Relaxed structures: Pm-3m MgPd(100) on Fm-3m HoS(100)

8 cells of MgPd(100) on 5 of HoS(100), with [01-1] along [01-3]; the film is strained by −2.9% and −2.9% in the plane and +5.0% along its normal. The learned potential PET-MAD placed the film on the substrate, for up to three pairs of terminations. DFT then relaxed up to 6 Å on each side of the interface, with the rest of the substrate held and the rest of the film rigid, and the same atoms of each slab alone.

The interface (25 Ho, 32 Mg, 32 Pd and 25 S atoms), relaxed in r2SCAN+rVV10:
114
Lattice="3.8588 7.7177 0 -7.7177 3.8588 0 0 0 38.4" pbc="T T F"
S -1.93 1.932 6.635
S -5.789 5.791 6.635
S -1.93 5.791 6.635
S 1.929 5.791 6.635
S -1.93 9.649 6.635
Ho 0 0.002 6.95
Ho -3.859 3.86 6.95
Ho 0 3.86 6.95
Ho -3.859 7.719 6.95
Ho 0 7.719 6.95
Ho -1.929 1.929 9.512
Ho -5.788 5.788 9.512
Ho -1.929 5.788 9.512
Ho 1.929 5.788 9.512
Ho -1.929 9.647 9.512
S -0.001 0.001 9.584
S -3.86 3.86 9.584
S -0.001 3.86 9.584
S -3.86 7.719 9.584
S -0.001 7.719 9.584
Ho 0 0 12.301
S -1.929 1.929 12.301
Ho -3.859 3.859 12.301
Ho 0 3.859 12.301
S -5.788 5.788 12.301
S -1.929 5.788 12.301
S 1.929 5.788 12.301
Ho -3.859 7.718 12.301
Ho 0 7.718 12.301
S -1.929 9.647 12.301
Ho -1.927 1.922 15.02
Ho -5.787 5.787 15.019
Ho -1.931 5.78 15.02
Ho 1.925 5.785 15.02
Ho -1.928 9.643 14.991
S -3.857 3.854 15.103
S -0.001 3.853 15.143
S -3.86 7.714 15.107
S -0.001 7.711 15.102
S -3.858 11.573 15.107
S -1.924 9.639 17.619
S -1.929 1.877 17.695
S -5.747 5.785 17.693
S -1.968 5.776 17.697
S 1.92 5.816 17.696
Ho -3.833 3.801 18.072
Ho -7.66 3.871 18.085
Ho -0.055 7.681 18.075
Ho -3.883 7.772 18.095
Ho -0.005 3.836 18.281
Pd -1.023 1.794 20.24
Pd 1.046 5.776 20.235
Pd -5.714 6.599 20.221
Pd -1.979 4.806 20.256
Pd -4.842 3.727 20.545
Pd -2.828 7.668 20.546
Pd -3.8 10.481 20.53
Pd -0.025 8.636 20.56
Mg 0.022 3.775 21.832
Mg -2.813 2.878 22.029
Mg -6.806 4.802 22.007
Mg -0.875 6.601 22.028
Mg 1.953 7.631 22.05
Mg -4.872 8.525 22.007
Mg -3.853 5.703 22.05
Mg -1.92 9.559 22.188
Pd -0.946 1.875 23.743
Pd -1.88 4.739 23.744
Pd 0.988 5.666 23.743
Pd -5.807 6.665 23.742
Pd -4.816 3.799 23.754
Pd -2.875 7.6 23.753
Pd 0.046 8.601 23.755
Pd -3.871 10.519 23.753
Mg -2.879 2.815 25.425
Mg 0.017 3.771 25.435
Mg -6.746 4.734 25.425
Mg -3.843 5.7 25.427
Mg -0.938 6.666 25.425
Mg 1.946 7.63 25.427
Mg -4.805 8.585 25.425
Mg -1.913 9.558 25.43
Pd -0.948 1.841 27.104
Pd -4.807 3.771 27.104
Pd -1.913 4.735 27.104
Pd 0.981 5.7 27.104
Pd -5.772 6.665 27.104
Pd -2.878 7.63 27.104
Pd 0.017 8.594 27.104
Pd -3.842 10.524 27.104
Mg -2.879 2.806 28.727
Mg 0.016 3.771 28.727
Mg -6.737 4.736 28.727
Mg -3.843 5.7 28.727
Mg -0.949 6.665 28.727
Mg 1.945 7.63 28.727
Mg -4.808 8.595 28.727
Mg -1.914 9.559 28.727
Pd -0.949 1.843 30.406
Pd -4.808 3.772 30.406
Pd -1.914 4.737 30.406
Pd 0.98 5.702 30.406
Pd -5.773 6.667 30.406
Pd -2.879 7.631 30.406
Pd 0.016 8.596 30.406
Pd -3.843 10.525 30.406
Mg -2.882 2.81 31.951
Mg 0.012 3.775 31.951
Mg -6.741 4.739 31.951
Mg -3.847 5.704 31.951
Mg -0.953 6.669 31.951
Mg 1.942 7.633 31.951
Mg -4.811 8.598 31.951
Mg -1.917 9.563 31.951

The strained slab of Pm-3m MgPd(100) alone (32 Mg and 32 Pd atoms), relaxed in r2SCAN+rVV10:
64
Lattice="3.8588 7.7177 0 -7.7177 3.8588 0 0 0 25.6" pbc="T T F"
Pd -0.949 1.834 7.01
Pd -4.807 3.761 7.011
Pd -1.913 4.725 7.01
Pd 0.981 5.691 7.01
Pd -5.772 6.656 7.01
Pd -2.877 7.62 7.01
Pd 0.016 8.586 7.011
Pd -3.843 10.515 7.01
Mg -2.878 2.797 8.53
Mg 0.016 3.762 8.529
Mg -6.737 4.727 8.528
Mg -3.843 5.691 8.528
Mg -0.949 6.655 8.528
Mg 1.945 7.621 8.528
Mg -4.807 8.585 8.528
Mg -1.914 9.55 8.529
Pd -0.948 1.832 10.236
Pd -4.808 3.762 10.236
Pd -1.913 4.727 10.237
Pd 0.981 5.691 10.236
Pd -5.772 6.655 10.236
Pd -2.878 7.62 10.236
Pd 0.016 8.585 10.236
Pd -3.843 10.514 10.236
Mg -2.878 2.797 11.911
Mg 0.016 3.761 11.911
Mg -6.737 4.726 11.911
Mg -3.843 5.691 11.911
Mg -0.949 6.655 11.911
Mg 1.945 7.62 11.911
Mg -4.808 8.585 11.911
Mg -1.914 9.55 11.911
Pd -0.949 1.831 13.586
Pd -4.808 3.761 13.586
Pd -1.913 4.726 13.586
Pd 0.981 5.69 13.586
Pd -5.772 6.655 13.586
Pd -2.878 7.62 13.586
Pd 0.016 8.585 13.586
Pd -3.843 10.514 13.586
Mg -2.879 2.797 15.209
Mg 0.015 3.761 15.209
Mg -6.738 4.726 15.209
Mg -3.844 5.691 15.209
Mg -0.95 6.655 15.209
Mg 1.944 7.62 15.209
Mg -4.809 8.585 15.209
Mg -1.915 9.55 15.209
Pd -0.95 1.833 16.888
Pd -4.809 3.763 16.888
Pd -1.915 4.727 16.888
Pd 0.98 5.692 16.888
Pd -5.773 6.657 16.888
Pd -2.879 7.622 16.888
Pd 0.015 8.586 16.888
Pd -3.844 10.516 16.888
Mg -2.883 2.8 18.433
Mg 0.012 3.765 18.433
Mg -6.741 4.73 18.433
Mg -3.847 5.694 18.433
Mg -0.953 6.659 18.433
Mg 1.941 7.624 18.433
Mg -4.812 8.588 18.433
Mg -1.918 9.553 18.433

The interface (25 Ho, 32 Mg, 32 Pd and 25 S atoms), relaxed in r2SCAN+rVV10:
114
Lattice="3.8588 7.7177 0 -7.7177 3.8588 0 0 0 38.4" pbc="T T F"
S -1.93 1.932 6.505
S -5.789 5.791 6.505
S -1.93 5.791 6.505
S 1.929 5.791 6.505
S -1.93 9.649 6.505
Ho 0 0.002 6.82
Ho -3.859 3.86 6.82
Ho 0 3.86 6.82
Ho -3.859 7.719 6.82
Ho 0 7.719 6.82
Ho -1.929 1.929 9.383
Ho -5.788 5.788 9.383
Ho -1.929 5.788 9.383
Ho 1.929 5.788 9.383
Ho -1.929 9.647 9.383
S -0.001 0.001 9.454
S -3.86 3.86 9.454
S -0.001 3.86 9.454
S -3.86 7.719 9.454
S -0.001 7.719 9.454
Ho 0 0 12.172
S -1.929 1.929 12.172
Ho -3.859 3.859 12.172
Ho 0 3.859 12.172
S -5.788 5.788 12.172
S -1.929 5.788 12.172
S 1.929 5.788 12.172
Ho -3.859 7.718 12.172
Ho 0 7.718 12.172
S -1.929 9.647 12.172
Ho -1.932 1.933 14.948
S -3.86 3.859 14.896
S -0.002 3.86 14.888
Ho -5.793 5.782 14.946
Ho -1.937 5.791 14.948
Ho 1.93 5.786 14.943
S -3.862 7.717 14.883
S -0.001 7.715 14.887
S 3.855 7.717 14.884
Ho -1.927 9.647 14.942
Ho -3.87 3.878 17.601
Ho -0.029 3.882 17.578
Ho -3.881 7.698 17.566
Ho 0.04 7.732 17.576
Ho -3.854 11.536 17.569
S -1.921 1.942 17.688
S -5.822 5.778 17.684
S -1.938 5.813 17.685
S 1.93 5.774 17.668
S -1.915 9.63 17.68
Mg -1.23 9.698 20.441
Mg -2.121 2.997 20.507
Mg -6.076 4.964 20.471
Mg -3.127 5.929 20.525
Mg -0.217 6.825 20.735
Mg 2.612 7.785 20.672
Mg -4.152 8.786 20.696
Mg 0.715 3.997 20.771
Pd -4.12 3.953 22.035
Pd -0.26 2.016 22.222
Pd -1.265 4.932 22.249
Pd -5.074 6.812 22.227
Pd -2.179 7.828 22.214
Pd 0.711 8.832 22.192
Pd -3.106 10.719 22.163
Pd 1.692 5.891 22.348
Mg -2.205 2.999 23.895
Mg 0.704 3.944 23.943
Mg -6.025 4.908 23.886
Mg -3.161 5.875 23.901
Mg -0.265 6.87 23.936
Mg 2.651 7.835 23.927
Mg -4.09 8.782 23.93
Mg -1.213 9.771 23.878
Pd -0.254 2.028 25.571
Pd -4.115 3.958 25.572
Pd -1.23 4.922 25.571
Pd 1.679 5.893 25.575
Pd -5.074 6.844 25.57
Pd -2.182 7.825 25.571
Pd 0.706 8.797 25.569
Pd -3.136 10.718 25.57
Mg -2.183 2.997 27.244
Mg 0.711 3.961 27.244
Mg -6.042 4.926 27.244
Mg -3.148 5.891 27.244
Mg -0.254 6.855 27.244
Mg 2.64 7.82 27.244
Mg -4.113 8.785 27.244
Mg -1.219 9.75 27.244
Pd -0.252 2.033 28.853
Pd -4.111 3.962 28.853
Pd -1.217 4.927 28.853
Pd 1.678 5.891 28.853
Pd -5.075 6.856 28.853
Pd -2.181 7.821 28.853
Pd 0.713 8.786 28.853
Pd -3.146 10.715 28.853
Mg -2.183 2.997 30.533
Mg 0.711 3.962 30.533
Mg -6.042 4.926 30.533
Mg -3.148 5.891 30.533
Mg -0.254 6.856 30.533
Mg 2.64 7.82 30.533
Mg -4.113 8.785 30.533
Mg -1.219 9.75 30.533
Pd -0.254 2.033 32.032
Pd -4.113 3.962 32.032
Pd -1.219 4.927 32.032
Pd 1.675 5.892 32.032
Pd -5.078 6.856 32.032
Pd -2.184 7.821 32.032
Pd 0.71 8.786 32.032
Pd -3.148 10.715 32.032

The strained slab of Pm-3m MgPd(100) alone (32 Mg and 32 Pd atoms), relaxed in r2SCAN+rVV10:
64
Lattice="3.8588 7.7177 0 -7.7177 3.8588 0 0 0 25.6" pbc="T T F"
Mg -2.189 2.995 7.048
Mg 0.705 3.96 7.048
Mg -6.048 4.925 7.048
Mg -3.153 5.889 7.048
Mg -0.259 6.854 7.048
Mg 2.635 7.819 7.048
Mg -4.118 8.784 7.048
Mg -1.224 9.748 7.048
Pd -0.259 2.03 8.62
Pd -4.118 3.96 8.62
Pd -1.224 4.925 8.62
Pd 1.67 5.889 8.621
Pd -5.083 6.854 8.62
Pd -2.189 7.819 8.62
Pd 0.705 8.783 8.62
Pd -3.153 10.713 8.62
Mg -2.189 2.995 10.329
Mg 0.706 3.959 10.329
Mg -6.048 4.924 10.329
Mg -3.153 5.889 10.329
Mg -0.259 6.854 10.329
Mg 2.635 7.818 10.329
Mg -4.118 8.783 10.329
Mg -1.224 9.748 10.329
Pd -0.259 2.03 11.974
Pd -4.118 3.959 11.974
Pd -1.224 4.924 11.974
Pd 1.67 5.888 11.974
Pd -5.083 6.853 11.974
Pd -2.189 7.818 11.974
Pd 0.706 8.783 11.974
Pd -3.153 10.712 11.974
Mg -2.189 2.994 13.651
Mg 0.706 3.959 13.651
Mg -6.047 4.923 13.651
Mg -3.153 5.888 13.651
Mg -0.259 6.853 13.651
Mg 2.635 7.818 13.651
Mg -4.118 8.782 13.651
Mg -1.224 9.747 13.651
Pd -0.257 2.03 15.261
Pd -4.116 3.96 15.261
Pd -1.222 4.924 15.261
Pd 1.672 5.889 15.261
Pd -5.081 6.854 15.261
Pd -2.187 7.818 15.261
Pd 0.707 8.783 15.261
Pd -3.151 10.713 15.261
Mg -2.189 2.994 16.94
Mg 0.705 3.959 16.94
Mg -6.048 4.924 16.94
Mg -3.154 5.888 16.94
Mg -0.259 6.853 16.94
Mg 2.635 7.818 16.94
Mg -4.118 8.783 16.94
Mg -1.224 9.747 16.94
Pd -0.26 2.03 18.439
Pd -4.119 3.96 18.439
Pd -1.224 4.925 18.439
Pd 1.67 5.889 18.439
Pd -5.083 6.854 18.439
Pd -2.189 7.819 18.439
Pd 0.705 8.783 18.439
Pd -3.154 10.713 18.439
